Relaxed structures from a DFT study of OH adsorbed on chlorinated monoclinic HfO2(-111), with 2.3 terminal Cl and 6.9 bridging Cl per nm²

They can include metastable forms and reference structures, such as a clean host or a free molecule. Learned potentials proposed many of the starting structures, and made any amorphous part.

A slab (Cl24HHf36O61, net moment 1 μB), relaxed in r2SCAN+rVV10 with the first 42 atoms held:
122
Lattice="11.8704 0 0 -4.9449 11.0328 0 0 0 28" pbc="T T F"
Cl 4.511 2.11 5
Cl -1.092 5.788 5.001
Cl 5.171 9.465 5
Cl -0.351 2.509 5.469
Cl 5.913 6.187 5.468
Cl 0.31 9.863 5.469
Cl 7.944 3.608 5.684
Cl 2.34 7.286 5.684
Cl -3.265 10.963 5.684
Cl 7.888 0.628 5.99
Cl 2.283 4.305 5.99
Cl -3.322 7.982 5.99
O 10.39 0.469 7.192
Hf 9.594 2.335 7.177
O 4.785 4.146 7.191
Hf 3.989 6.012 7.177
O -0.821 7.824 7.192
Hf -1.616 9.69 7.177
Hf 3.752 2.41 7.281
Hf -1.853 6.087 7.281
Hf 4.412 9.765 7.281
O 4.139 0.48 7.472
O -1.466 4.158 7.473
O 4.799 7.835 7.473
Hf 6.124 0.074 7.667
Hf 0.519 3.752 7.667
Hf 6.784 7.429 7.666
O 1.78 2.051 7.759
O 8.045 5.729 7.76
O 2.44 9.406 7.759
Hf 0.452 0.42 7.875
Hf 6.717 4.098 7.874
Hf 1.112 7.775 7.874
O 5.896 2.092 8.122
O 0.29 5.77 8.122
O 6.556 9.447 8.122
O -0.585 2.196 8.509
O 5.681 5.873 8.509
O 0.076 9.551 8.509
O 8.383 2.891 8.671
O 2.777 6.569 8.671
O -2.828 10.246 8.671
O 3.761 2.926 9.411
O -1.837 6.587 9.383
O 4.42 10.28 9.378
O 7.284 7.541 9.739
O 6.62 0.192 9.751
O 1.023 3.872 9.756
O 0.228 0.296 9.984
O 6.492 3.966 9.982
O 0.888 7.64 9.984
Hf 5.425 2.046 10.306
Hf -0.155 5.706 10.288
Hf 6.101 9.372 10.258
O 4.847 7.76 10.431
O 4.191 0.415 10.456
O -1.411 4.08 10.451
Hf -0.271 2.316 10.634
Hf 5.991 5.986 10.619
Hf 0.379 9.669 10.619
Hf 8.531 3.477 10.662
Hf 2.92 7.15 10.671
Hf -2.687 10.848 10.667
O 4.067 5.37 10.838
O -1.543 9.053 10.822
O 9.674 1.677 10.857
Hf 8.411 0.058 10.961
Hf 2.827 3.749 11.012
Hf -2.775 7.417 10.966
O 1.753 1.839 11.307
O 8.025 5.486 11.282
O 2.401 9.17 11.296
O 7.231 1.923 11.509
O 1.648 5.592 11.538
O -3.977 9.275 11.474
O 4.517 2.86 11.944
O -1.099 6.523 11.874
O 5.135 10.137 11.868
O 6.114 6.554 12.615
O 0.513 10.254 12.649
O -0.149 2.907 12.659
O -2.371 10.957 12.746
O 8.846 3.567 12.752
O 3.272 7.279 12.767
O 7.983 0.011 13.104
O -3.238 7.357 13.083
O 2.39 3.699 13.161
O 0.189 0.13 13.409
Hf 1.542 1.691 13.424
Hf 7.798 5.376 13.395
Hf 2.174 9.037 13.412
O 0.88 7.404 13.501
Hf -3.548 9.374 13.523
Hf 7.717 2.036 13.552
O 6.47 3.764 13.58
Hf 2.168 5.711 13.62
O -1.544 8.965 13.798
O 4.158 5.316 13.937
Hf 5.163 10.696 13.896
O 9.665 1.598 13.969
Hf -1.115 7.046 13.977
Hf 4.499 3.381 14.095
O -2.164 5.314 14.105
Hf 4.939 7.223 14.124
Hf -0.739 10.764 14.131
O 3.462 1.618 14.186
Hf -1.38 3.446 14.155
O 4.01 9.039 14.245
O 6.491 8.837 14.414
Cl 6.022 1.314 15.199
Cl 0.337 5.187 15.243
H 6.438 9.101 15.367
Cl 0.268 2.193 15.603
Cl 6.848 6.304 15.561
Cl 0.891 9.438 15.62
Cl -2.833 10.538 15.748
Cl 8.544 3.293 15.843
Cl 3.026 6.933 15.851
Cl 2.878 3.569 16.262
Cl -1.805 7.35 16.287
Cl 5.319 10.655 16.363
Cl 5.316 3.951 16.566

A slab (Cl24HHf36O61, net moment 1 μB), relaxed in r2SCAN+rVV10 with the first 42 atoms held:
122
Lattice="11.8704 0 0 -4.9449 11.0328 0 0 0 28" pbc="T T F"
Cl 4.511 2.11 5
Cl -1.092 5.788 5.001
Cl 5.171 9.465 5
Cl -0.351 2.509 5.469
Cl 5.913 6.187 5.468
Cl 0.31 9.863 5.469
Cl 7.944 3.608 5.684
Cl 2.34 7.286 5.684
Cl -3.265 10.963 5.684
Cl 7.888 0.628 5.99
Cl 2.283 4.305 5.99
Cl -3.322 7.982 5.99
O 10.39 0.469 7.192
Hf 9.594 2.335 7.177
O 4.785 4.146 7.191
Hf 3.989 6.012 7.177
O -0.821 7.824 7.192
Hf -1.616 9.69 7.177
Hf 3.752 2.41 7.281
Hf -1.853 6.087 7.281
Hf 4.412 9.765 7.281
O 4.139 0.48 7.472
O -1.466 4.158 7.473
O 4.799 7.835 7.473
Hf 6.124 0.074 7.667
Hf 0.519 3.752 7.667
Hf 6.784 7.429 7.666
O 1.78 2.051 7.759
O 8.045 5.729 7.76
O 2.44 9.406 7.759
Hf 0.452 0.42 7.875
Hf 6.717 4.098 7.874
Hf 1.112 7.775 7.874
O 5.896 2.092 8.122
O 0.29 5.77 8.122
O 6.556 9.447 8.122
O -0.585 2.196 8.509
O 5.681 5.873 8.509
O 0.076 9.551 8.509
O 8.383 2.891 8.671
O 2.777 6.569 8.671
O -2.828 10.246 8.671
O 3.762 2.925 9.392
O -1.845 6.602 9.386
O 4.422 10.279 9.378
O 6.621 0.197 9.747
O 1.024 3.861 9.749
O 7.282 7.546 9.744
O 0.236 0.294 9.986
O 6.493 3.971 9.984
O 0.884 7.639 9.988
Hf 5.439 2.032 10.287
Hf -0.165 5.709 10.286
Hf 6.097 9.39 10.272
O 4.188 0.409 10.432
O -1.411 4.089 10.444
O 4.849 7.766 10.452
Hf -0.269 2.315 10.628
Hf 5.99 5.993 10.619
Hf 0.385 9.675 10.632
Hf 8.53 3.487 10.659
Hf 2.919 7.157 10.666
Hf -2.675 10.837 10.677
O 9.672 1.7 10.828
O 4.067 5.364 10.838
O -1.539 9.046 10.864
Hf 8.426 0.07 10.966
Hf 2.829 3.731 10.986
Hf -2.78 7.412 10.974
O 1.765 1.812 11.311
O 8.015 5.508 11.296
O 2.411 9.181 11.272
O 7.241 1.927 11.501
O 1.629 5.569 11.52
O -3.978 9.267 11.507
O 4.491 2.821 11.9
O -1.113 6.515 11.885
O 5.167 10.214 11.864
O -0.109 2.913 12.638
O 6.141 6.585 12.644
O 0.5 10.264 12.64
O 8.85 3.609 12.743
O 3.227 7.241 12.741
O -2.347 10.93 12.78
O 7.988 0.019 13.103
O -3.207 7.38 13.143
O 2.39 3.657 13.165
Hf 1.577 1.673 13.426
Hf 7.805 5.361 13.415
Hf 2.196 9.043 13.402
O 0.201 0.075 13.498
Hf 7.742 2.036 13.548
O 6.466 3.752 13.497
O 0.84 7.411 13.5
Hf -3.49 9.396 13.54
Hf 2.11 5.699 13.56
O 9.72 1.637 13.806
O 4.086 5.294 13.865
Hf 4.494 3.35 14.018
Hf -1.116 7.061 14.01
O -1.542 9.015 14.044
Hf 5.147 10.732 13.956
Hf -1.352 3.463 14.122
O -2.153 5.33 14.135
Hf 4.894 7.117 14.12
O 4.131 8.986 14.053
O 3.476 1.585 14.213
Hf -0.608 10.758 14.268
O 1.125 9.7 15.019
Cl 6.61 8.786 15.211
Cl 6.074 1.511 15.273
Cl 0.389 5.134 15.251
Cl 0.277 2.199 15.604
Cl 6.57 5.845 15.608
Cl 8.62 3.283 15.811
Cl 2.902 7.055 15.787
H 1.287 9.493 15.946
Cl -3.061 10.668 15.893
Cl 3.801 3.68 16.319
Cl 4.396 10.983 16.26
Cl -1.653 7.3 16.372
Cl -0.782 10.717 16.906

A slab (Cl24HHf36O61, net moment 1 μB), relaxed in r2SCAN+rVV10 with the first 42 atoms held:
122
Lattice="11.8704 0 0 -4.9449 11.0328 0 0 0 28" pbc="T T F"
Cl 4.511 2.11 5
Cl -1.092 5.788 5.001
Cl 5.171 9.465 5
Cl -0.351 2.509 5.469
Cl 5.913 6.187 5.468
Cl 0.31 9.863 5.469
Cl 7.944 3.608 5.684
Cl 2.34 7.286 5.684
Cl -3.265 10.963 5.684
Cl 7.888 0.628 5.99
Cl 2.283 4.305 5.99
Cl -3.322 7.982 5.99
O 10.39 0.469 7.192
Hf 9.594 2.335 7.177
O 4.785 4.146 7.191
Hf 3.989 6.012 7.177
O -0.821 7.824 7.192
Hf -1.616 9.69 7.177
Hf 3.752 2.41 7.281
Hf -1.853 6.087 7.281
Hf 4.412 9.765 7.281
O 4.139 0.48 7.472
O -1.466 4.158 7.473
O 4.799 7.835 7.473
Hf 6.124 0.074 7.667
Hf 0.519 3.752 7.667
Hf 6.784 7.429 7.666
O 1.78 2.051 7.759
O 8.045 5.729 7.76
O 2.44 9.406 7.759
Hf 0.452 0.42 7.875
Hf 6.717 4.098 7.874
Hf 1.112 7.775 7.874
O 5.896 2.092 8.122
O 0.29 5.77 8.122
O 6.556 9.447 8.122
O -0.585 2.196 8.509
O 5.681 5.873 8.509
O 0.076 9.551 8.509
O 8.383 2.891 8.671
O 2.777 6.569 8.671
O -2.828 10.246 8.671
O 3.761 2.928 9.39
O -1.844 6.596 9.389
O 4.418 10.278 9.388
O 6.626 0.195 9.744
O 1.018 3.866 9.747
O 7.284 7.545 9.745
O 0.235 0.294 9.986
O 6.495 3.967 9.985
O 0.886 7.638 9.986
Hf 5.437 2.031 10.289
Hf -0.158 5.7 10.271
Hf 6.095 9.395 10.282
O 4.185 0.411 10.424
O -1.413 4.087 10.456
O 4.854 7.767 10.456
Hf -0.273 2.313 10.63
Hf 5.987 5.991 10.62
Hf 0.392 9.668 10.612
Hf 8.526 3.473 10.669
Hf 2.919 7.166 10.678
Hf -2.677 10.833 10.67
O 9.671 1.695 10.829
O 4.066 5.373 10.839
O -1.538 9.037 10.839
Hf 8.419 0.062 10.986
Hf 2.83 3.739 10.986
Hf -2.797 7.42 10.966
O 1.762 1.817 11.306
O 8.016 5.497 11.298
O 2.414 9.178 11.295
O 7.238 1.915 11.525
O 1.628 5.579 11.519
O -3.975 9.263 11.518
O 4.503 2.854 11.887
O -1.117 6.504 11.882
O 5.169 10.223 11.876
O -0.115 2.91 12.648
O 6.141 6.575 12.645
O 0.527 10.298 12.582
O 8.842 3.592 12.761
O 3.233 7.253 12.753
O -2.341 10.922 12.75
O 7.977 0.011 13.139
O -3.224 7.363 13.137
O 2.383 3.677 13.158
Hf 1.58 1.671 13.421
Hf 7.803 5.351 13.412
O 0.228 0.065 13.511
O 6.471 3.731 13.533
O 0.853 7.405 13.482
Hf 2.186 9.057 13.455
Hf 7.732 2.018 13.592
Hf 2.127 5.703 13.571
Hf -3.458 9.389 13.572
O 9.722 1.628 13.809
O 4.102 5.309 13.864
Hf -1.099 7.023 13.909
O -1.477 8.956 13.889
Hf 4.498 3.367 14.016
Hf 5.175 10.73 13.979
O 3.501 1.614 14.108
Hf -1.351 3.443 14.14
Hf 4.909 7.131 14.127
O 4.151 8.993 14.058
Hf -0.625 10.768 14.148
O -2.162 5.312 14.151
O 0.991 9.69 15.024
Cl 6.002 1.455 15.321
Cl 0.362 5.178 15.27
Cl 6.655 8.835 15.262
Cl 0.322 2.179 15.606
Cl 6.58 5.857 15.613
Cl 8.605 3.248 15.827
Cl 2.903 7.081 15.765
Cl -2.595 10.629 15.816
H 0.879 9.252 15.911
Cl 3.747 3.679 16.298
Cl -1.931 7.268 16.335
Cl 4.39 10.993 16.261
Cl 0.068 8.417 17.545
